Relaxed structures: P63/mmc BN(0001) on Pmc21 ScAlN2(010) [wurtzite (10-10)]

12 cells of BN(0001) on 4 of ScAlN2(010), with [11-20] along [001]; the film is strained by +2.2% and −1.4% in the plane and +0.7% along its normal. The learned potential PET-MAD placed the film on the substrate, for up to three pairs of terminations. DFT then relaxed up to 6 Å on each side of the interface, with the rest of the substrate held and the rest of the film rigid, and the same atoms of each slab alone.

The strained slab of P63/mmc BN(0001) alone (72 B and 72 N atoms), relaxed in r2SCAN+rVV10:
144
Lattice="0 4.9339 0 -13.2869 0 0 0 0 30.24" pbc="T T F"
B -13.28 0.171 6.776
N -11.813 0.171 6.775
B -8.851 0.171 6.776
N -7.384 0.172 6.776
B -4.423 0.171 6.776
N -2.955 0.171 6.776
B -11.066 1.404 6.776
N -9.599 1.404 6.776
B -6.637 1.405 6.776
N -5.17 1.405 6.776
B -2.208 1.404 6.776
N -0.741 1.405 6.775
B -13.28 2.638 6.776
N -11.813 2.638 6.775
B -8.852 2.638 6.776
N -7.385 2.638 6.776
B -4.423 2.638 6.777
N -2.956 2.638 6.775
B -11.066 3.872 6.776
N -9.599 3.871 6.776
B -6.637 3.872 6.776
N -5.17 3.871 6.776
B -2.208 3.871 6.776
N -0.741 3.872 6.776
N -13.262 0.167 10.123
B -11.795 0.166 10.122
N -8.833 0.166 10.123
B -7.366 0.166 10.123
N -4.404 0.166 10.123
B -2.937 0.166 10.122
N -11.048 1.4 10.123
B -9.58 1.399 10.123
N -6.619 1.399 10.123
B -5.151 1.399 10.122
N -2.19 1.4 10.123
B -0.723 1.4 10.122
N -13.262 2.633 10.123
B -11.795 2.633 10.123
N -8.833 2.632 10.123
B -7.366 2.633 10.123
N -4.404 2.633 10.123
B -2.937 2.633 10.122
N -11.047 3.866 10.123
B -9.58 3.866 10.122
N -6.619 3.866 10.123
B -5.151 3.866 10.122
N -2.189 3.867 10.123
B -0.722 3.867 10.123
B -13.273 0.182 13.495
N -11.806 0.182 13.495
B -8.844 0.182 13.495
N -7.377 0.182 13.495
B -4.415 0.182 13.495
N -2.948 0.182 13.495
B -11.058 1.416 13.495
N -9.591 1.416 13.495
B -6.629 1.416 13.495
N -5.163 1.416 13.495
B -2.2 1.416 13.495
N -0.734 1.416 13.495
B -13.273 2.649 13.495
N -11.806 2.649 13.495
B -8.844 2.649 13.495
N -7.377 2.649 13.495
B -4.415 2.649 13.495
N -2.948 2.649 13.495
B -11.058 3.883 13.495
N -9.591 3.883 13.495
B -6.629 3.883 13.495
N -5.163 3.883 13.495
B -2.2 3.883 13.495
N -0.734 3.883 13.495
N -13.274 0.184 16.748
B -11.807 0.184 16.749
N -8.845 0.184 16.748
B -7.378 0.184 16.749
N -4.416 0.184 16.748
B -2.949 0.184 16.749
N -11.059 1.418 16.748
B -9.592 1.418 16.749
N -6.63 1.418 16.748
B -5.164 1.418 16.749
N -2.201 1.418 16.748
B -0.735 1.418 16.749
N -13.274 2.651 16.748
B -11.807 2.651 16.749
N -8.845 2.651 16.748
B -7.378 2.651 16.749
N -4.416 2.651 16.748
B -2.949 2.651 16.749
N -11.059 3.885 16.748
B -9.592 3.885 16.749
N -6.63 3.885 16.748
B -5.164 3.885 16.749
N -2.201 3.885 16.748
B -0.735 3.885 16.749
B -13.285 0.179 20.12
N -11.818 0.179 20.12
B -8.856 0.179 20.12
N -7.389 0.179 20.12
B -4.427 0.179 20.12
N -2.96 0.179 20.12
B -11.07 1.413 20.12
N -9.604 1.413 20.12
B -6.642 1.413 20.12
N -5.175 1.413 20.12
B -2.213 1.413 20.12
N -0.746 1.413 20.12
B -13.285 2.646 20.12
N -11.818 2.646 20.12
B -8.856 2.646 20.12
N -7.389 2.646 20.12
B -4.427 2.646 20.12
N -2.96 2.646 20.12
B -11.07 3.88 20.12
N -9.604 3.88 20.12
B -6.642 3.88 20.12
N -5.175 3.88 20.12
B -2.213 3.88 20.12
N -0.746 3.88 20.12
N -13.248 0.173 23.464
B -11.78 0.173 23.465
N -8.819 0.173 23.464
B -7.351 0.173 23.465
N -4.39 0.173 23.464
B -2.922 0.173 23.465
N -11.034 1.407 23.464
B -9.566 1.407 23.465
N -6.604 1.407 23.464
B -5.137 1.407 23.465
N -2.175 1.407 23.464
B -0.708 1.407 23.465
N -13.248 2.64 23.464
B -11.78 2.64 23.465
N -8.819 2.64 23.464
B -7.351 2.64 23.465
N -4.39 2.64 23.464
B -2.922 2.64 23.465
N -11.034 3.874 23.464
B -9.566 3.874 23.465
N -6.604 3.874 23.464
B -5.137 3.874 23.465
N -2.175 3.874 23.464
B -0.708 3.874 23.465
